Relaxed structures: P4/nmm PrSF(001) on F-43m CdSe(100)

5 cells of PrSF(001) on 4 of CdSe(100), with [2-10] along [01-1]; the film is strained by −2.7% and −2.7% in the plane and +3.0% along its normal. The learned potential PET-MAD placed the film on the substrate, for up to three pairs of terminations. DFT then relaxed up to 6 Å on each side of the interface, with the rest of the substrate held and the rest of the film rigid, and the same atoms of each slab alone.

The interface (32 Cd, 30 F, 30 Pr, 30 S and 32 Se atoms), relaxed in r2SCAN+rVV10:
154
Lattice="0 8.6421 0 -8.6421 0 0 0 0 57.6" pbc="T T F"
Cd -4.329 4.314 6.651
Cd -0.008 8.635 6.651
Se -2.452 -0.001 6.769
Se -6.773 4.32 6.769
Se -1.885 4.318 6.769
Se -6.206 8.639 6.769
Cd -6.486 2.158 8.325
Cd -2.165 2.159 8.328
Cd -6.486 6.48 8.328
Cd -2.165 6.479 8.325
Se -0.004 2.148 9.876
Se -4.327 2.174 9.876
Se -4.325 6.469 9.876
Se -0.006 6.495 9.876
Cd -4.321 0 11.393
Cd 0 0 11.393
Cd -4.321 4.321 11.393
Cd 0 4.321 11.393
Se -6.482 0 12.92
Se -2.16 0 12.92
Se -6.482 4.321 12.92
Se -2.16 4.321 12.92
Cd -6.482 2.16 14.448
Cd -2.16 2.16 14.448
Cd -6.482 6.482 14.448
Cd -2.16 6.482 14.448
Se -4.321 2.16 15.976
Se 0 2.16 15.976
Se -4.321 6.482 15.976
Se 0 6.482 15.976
Cd -4.321 0 17.504
Cd 0 0 17.504
Cd -4.321 4.321 17.504
Cd 0 4.321 17.504
Se -6.482 0 19.031
Se -2.16 0 19.031
Se -6.482 4.321 19.031
Se -2.16 4.321 19.031
Cd -6.482 2.16 20.559
Cd -2.16 2.16 20.559
Cd -6.482 6.482 20.559
Cd -2.16 6.482 20.559
Se -4.321 2.16 22.087
Se 0 2.16 22.087
Se -4.321 6.482 22.087
Se 0 6.482 22.087
Cd -4.321 0 23.614
Cd 0 0 23.614
Cd -4.321 4.321 23.614
Cd 0 4.321 23.614
Se -2.175 0.093 25.14
Se -6.494 4.24 25.11
Se -6.469 8.575 25.113
Se -2.151 4.367 25.18
Cd -6.665 2.067 26.634
Cd -6.285 6.389 26.622
Cd -1.975 6.592 26.682
Cd -2.365 2.228 26.76
Se -0.176 1.636 28.215
Se -4.145 6.431 28.204
Se -8.396 6.553 28.203
Se -4.61 2.639 28.261
Cd -8.444 4.09 28.582
Cd -4.678 0.176 28.682
S -6.167 0.051 31.148
S -2.732 1.777 31.282
S -7.94 3.593 31.262
S -1.08 6.969 31.342
S -4.483 5.232 31.38
Pr -0.169 0.922 32.149
Pr -5.323 2.663 32.193
Pr -7.073 6.137 32.239
Pr -1.913 4.392 32.31
Pr -3.604 7.833 32.294
F -4.499 0.932 33.85
F -7.074 1.788 33.791
F -1.002 2.65 33.845
F -7.924 7.872 33.825
F -1.876 0.08 33.878
F -3.622 3.495 33.886
F -6.229 4.376 33.866
F -0.154 5.256 33.875
F -2.763 6.112 33.915
F -5.37 7 33.868
Pr -6.217 0.077 35.484
Pr -2.751 1.79 35.487
Pr -7.937 3.517 35.477
Pr -4.496 5.247 35.49
Pr -1.02 6.986 35.487
S -0.163 0.931 36.391
S -5.348 2.659 36.391
S -1.891 4.388 36.391
S -7.077 6.116 36.391
S -3.62 7.845 36.391
S -6.212 0.066 38.464
S -2.756 1.795 38.464
S -7.941 3.523 38.464
S -4.484 5.252 38.464
S -1.027 6.98 38.464
Pr -0.165 0.93 39.374
Pr -5.35 2.658 39.374
Pr -1.893 4.386 39.374
Pr -7.078 6.115 39.374
Pr -3.622 7.843 39.374
F -1.893 0.066 40.995
F -4.485 0.93 40.997
F -7.078 1.794 40.995
F -1.028 2.659 40.997
F -3.621 3.523 40.995
F -6.213 4.387 40.997
F -0.164 5.251 40.995
F -2.757 6.116 40.997
F -5.349 6.979 40.995
F -7.942 7.844 40.997
Pr -6.213 0.066 42.619
Pr -2.756 1.795 42.619
Pr -7.942 3.523 42.619
Pr -4.485 5.252 42.619
Pr -1.028 6.98 42.619
S -0.163 0.931 43.528
S -5.348 2.659 43.528
S -1.891 4.388 43.528
S -7.077 6.116 43.528
S -3.62 7.845 43.528
S -6.212 0.066 45.6
S -2.756 1.795 45.6
S -7.941 3.523 45.6
S -4.484 5.252 45.6
S -1.027 6.98 45.6
Pr -0.165 0.928 46.534
Pr -5.351 2.656 46.534
Pr -1.894 4.385 46.534
Pr -7.079 6.113 46.534
Pr -3.622 7.841 46.534
F -1.887 0.063 48.198
F -4.485 0.925 48.199
F -7.073 1.792 48.198
F -1.028 2.653 48.199
F -3.616 3.52 48.198
F -6.214 4.382 48.199
F -0.159 5.249 48.198
F -2.757 6.11 48.199
F -5.344 6.977 48.198
F -7.942 7.839 48.199
Pr -6.216 0.06 49.876
Pr -2.759 1.788 49.876
Pr -7.944 3.517 49.876
Pr -4.487 5.245 49.876
Pr -1.03 6.974 49.876
S -0.163 0.928 50.87
S -5.349 2.656 50.87
S -1.892 4.385 50.87
S -7.077 6.113 50.87
S -3.62 7.842 50.87

The strained slab of P4/nmm PrSF(001) alone (30 F, 30 Pr and 30 S atoms), relaxed in r2SCAN+rVV10:
90
Lattice="0 8.6421 0 -8.6421 0 0 0 0 33.6" pbc="T T F"
S -6.218 0.07 7.045
S -2.762 1.799 7.045
S -7.947 3.527 7.045
S -4.49 5.255 7.045
S -1.033 6.984 7.045
Pr -0.169 0.934 8.035
Pr -5.354 2.663 8.035
Pr -1.897 4.391 8.035
Pr -7.083 6.119 8.035
Pr -3.626 7.848 8.035
F -1.897 0.068 9.662
F -4.49 0.934 9.662
F -7.082 1.796 9.662
F -1.033 2.663 9.662
F -3.625 3.525 9.662
F -6.218 4.391 9.662
F -0.168 5.253 9.662
F -2.762 6.12 9.662
F -5.353 6.982 9.662
F -7.947 7.848 9.662
Pr -6.218 0.068 11.284
Pr -2.761 1.797 11.284
Pr -7.946 3.525 11.284
Pr -4.489 5.253 11.284
Pr -1.032 6.982 11.284
S -0.168 0.932 12.196
S -5.354 2.661 12.196
S -1.897 4.389 12.196
S -7.082 6.117 12.196
S -3.625 7.846 12.196
S -6.217 0.068 14.268
S -2.761 1.796 14.268
S -7.946 3.524 14.268
S -4.489 5.253 14.268
S -1.032 6.981 14.268
Pr -0.17 0.931 15.178
Pr -5.355 2.659 15.178
Pr -1.898 4.388 15.178
Pr -7.083 6.116 15.178
Pr -3.627 7.845 15.178
F -1.898 0.067 16.8
F -4.49 0.932 16.802
F -7.083 1.795 16.8
F -1.033 2.66 16.802
F -3.626 3.524 16.8
F -6.219 4.388 16.802
F -0.169 5.252 16.8
F -2.762 6.117 16.802
F -5.354 6.981 16.8
F -7.947 7.845 16.802
Pr -6.218 0.068 18.424
Pr -2.762 1.796 18.424
Pr -7.947 3.524 18.424
Pr -4.49 5.253 18.424
Pr -1.033 6.981 18.424
S -0.168 0.932 19.333
S -5.354 2.661 19.333
S -1.897 4.389 19.333
S -7.082 6.117 19.333
S -3.625 7.846 19.333
S -6.217 0.068 21.405
S -2.761 1.796 21.405
S -7.946 3.524 21.405
S -4.489 5.253 21.405
S -1.032 6.981 21.405
Pr -0.171 0.929 22.338
Pr -5.356 2.657 22.338
Pr -1.899 4.386 22.338
Pr -7.084 6.114 22.338
Pr -3.627 7.843 22.338
F -1.893 0.065 24.003
F -4.49 0.926 24.004
F -7.078 1.793 24.003
F -1.034 2.655 24.004
F -3.621 3.522 24.003
F -6.219 4.383 24.004
F -0.164 5.25 24.003
F -2.762 6.111 24.004
F -5.349 6.978 24.003
F -7.947 7.84 24.004
Pr -6.221 0.061 25.681
Pr -2.764 1.79 25.681
Pr -7.949 3.518 25.681
Pr -4.492 5.247 25.681
Pr -1.036 6.975 25.681
S -0.169 0.929 26.675
S -5.354 2.658 26.675
S -1.897 4.386 26.675
S -7.082 6.114 26.675
S -3.625 7.843 26.675

The interface (32 Cd, 30 F, 30 Pr, 30 S and 32 Se atoms), relaxed in r2SCAN+rVV10:
154
Lattice="0 8.6421 0 -8.6421 0 0 0 0 60.48" pbc="T T F"
Se -6.499 4.314 7.018
Se -2.178 8.635 7.018
Cd -2.158 1.644 8.891
Cd -6.486 2.676 8.902
Cd -6.479 5.965 8.891
Cd -2.165 6.997 8.902
Se -4.322 2.162 10.348
Se -0.001 6.483 10.348
Se -0.007 2.163 10.355
Se -4.329 6.485 10.355
Cd -8.619 0.001 11.895
Cd -4.342 0.005 11.898
Cd -4.298 4.322 11.895
Cd -0.021 4.327 11.898
Se -6.482 0 13.416
Se -2.16 0 13.416
Se -6.482 4.321 13.416
Se -2.16 4.321 13.416
Cd -6.482 2.16 14.944
Cd -2.16 2.16 14.944
Cd -6.482 6.482 14.944
Cd -2.16 6.482 14.944
Se -4.321 2.16 16.472
Se 0 2.16 16.472
Se -4.321 6.482 16.472
Se 0 6.482 16.472
Cd -4.321 0 17.999
Cd 0 0 17.999
Cd -4.321 4.321 17.999
Cd 0 4.321 17.999
Se -6.482 0 19.527
Se -2.16 0 19.527
Se -6.482 4.321 19.527
Se -2.16 4.321 19.527
Cd -6.482 2.16 21.055
Cd -2.16 2.16 21.055
Cd -6.482 6.482 21.055
Cd -2.16 6.482 21.055
Se -4.321 2.16 22.582
Se 0 2.16 22.582
Se -4.321 6.482 22.582
Se 0 6.482 22.582
Cd -4.321 0 24.11
Cd 0 0 24.11
Cd -4.321 4.321 24.11
Cd 0 4.321 24.11
Se -6.482 0 25.638
Se -2.16 0 25.638
Se -6.482 4.321 25.638
Se -2.16 4.321 25.638
Cd -6.678 6.471 27.067
Cd -2.344 6.487 27.101
Cd -2.088 2.144 27.236
Cd -6.41 2.201 27.286
Se -4.518 6.142 28.495
Se -0.157 6.582 28.547
Se -8.612 2.679 28.768
Se -4.177 1.877 29.031
Cd -8.296 0.324 29.586
Cd -3.54 4.188 30.115
Cd -4.386 7.943 30.401
Cd -8.556 6 31.154
Se -2.537 6.161 31.52
Se -6.837 8.004 31.494
S -1.341 0.128 33.703
S -3.068 3.47 33.743
S -8.185 5.191 33.653
S -6.473 1.89 33.803
S -4.776 6.997 33.9
Pr -2.189 6.126 34.645
Pr -7.36 7.904 34.642
Pr -3.91 0.944 34.801
Pr -0.459 2.648 34.757
Pr -5.606 4.397 34.81
F -8.233 0.943 36.346
F -1.301 4.405 36.315
F -6.535 6.128 36.349
F -0.439 6.984 36.285
F -5.66 0.097 36.377
F -2.171 1.811 36.38
F -4.758 2.678 36.403
F -7.379 3.556 36.369
F -3.876 5.25 36.373
F -3.017 7.859 36.37
Pr -1.306 0.069 37.971
Pr -6.504 1.81 37.99
Pr -3.03 3.543 37.996
Pr -8.234 5.279 37.971
Pr -4.773 6.996 37.959
S -3.905 0.947 38.888
S -0.448 2.675 38.888
S -5.634 4.404 38.888
S -2.177 6.132 38.888
S -7.362 7.86 38.888
S -1.312 0.082 40.96
S -6.498 1.81 40.96
S -3.041 3.539 40.96
S -8.226 5.267 40.96
S -4.769 6.996 40.96
Pr -3.907 0.945 41.87
Pr -0.45 2.674 41.87
Pr -5.635 4.402 41.87
Pr -2.178 6.13 41.87
Pr -7.364 7.859 41.87
F -5.635 0.081 43.492
F -8.227 0.946 43.494
F -2.178 1.81 43.492
F -4.77 2.675 43.494
F -7.363 3.538 43.492
F -1.313 4.403 43.494
F -3.906 5.267 43.492
F -6.499 6.131 43.494
F -0.449 6.995 43.492
F -3.042 7.86 43.494
Pr -1.313 0.082 45.115
Pr -6.499 1.81 45.115
Pr -3.042 3.539 45.115
Pr -8.227 5.267 45.115
Pr -4.77 6.996 45.115
S -3.905 0.947 46.024
S -0.448 2.675 46.024
S -5.634 4.404 46.024
S -2.177 6.132 46.024
S -7.362 7.86 46.024
S -1.312 0.082 48.097
S -6.498 1.81 48.097
S -3.041 3.539 48.097
S -8.226 5.267 48.097
S -4.769 6.996 48.097
Pr -3.908 0.943 49.03
Pr -0.451 2.672 49.03
Pr -5.636 4.4 49.03
Pr -2.179 6.129 49.03
Pr -7.364 7.857 49.03
F -5.63 0.079 50.695
F -8.227 0.941 50.696
F -2.173 1.808 50.695
F -4.771 2.669 50.696
F -7.358 3.536 50.695
F -1.314 4.397 50.696
F -3.901 5.264 50.695
F -6.499 6.126 50.696
F -0.444 6.993 50.695
F -3.042 7.854 50.696
Pr -1.316 0.076 52.373
Pr -6.501 1.804 52.373
Pr -3.044 3.533 52.373
Pr -8.229 5.261 52.373
Pr -4.772 6.989 52.373
S -3.906 0.944 53.366
S -0.449 2.672 53.366
S -5.634 4.401 53.366
S -2.177 6.129 53.366
S -7.362 7.857 53.366
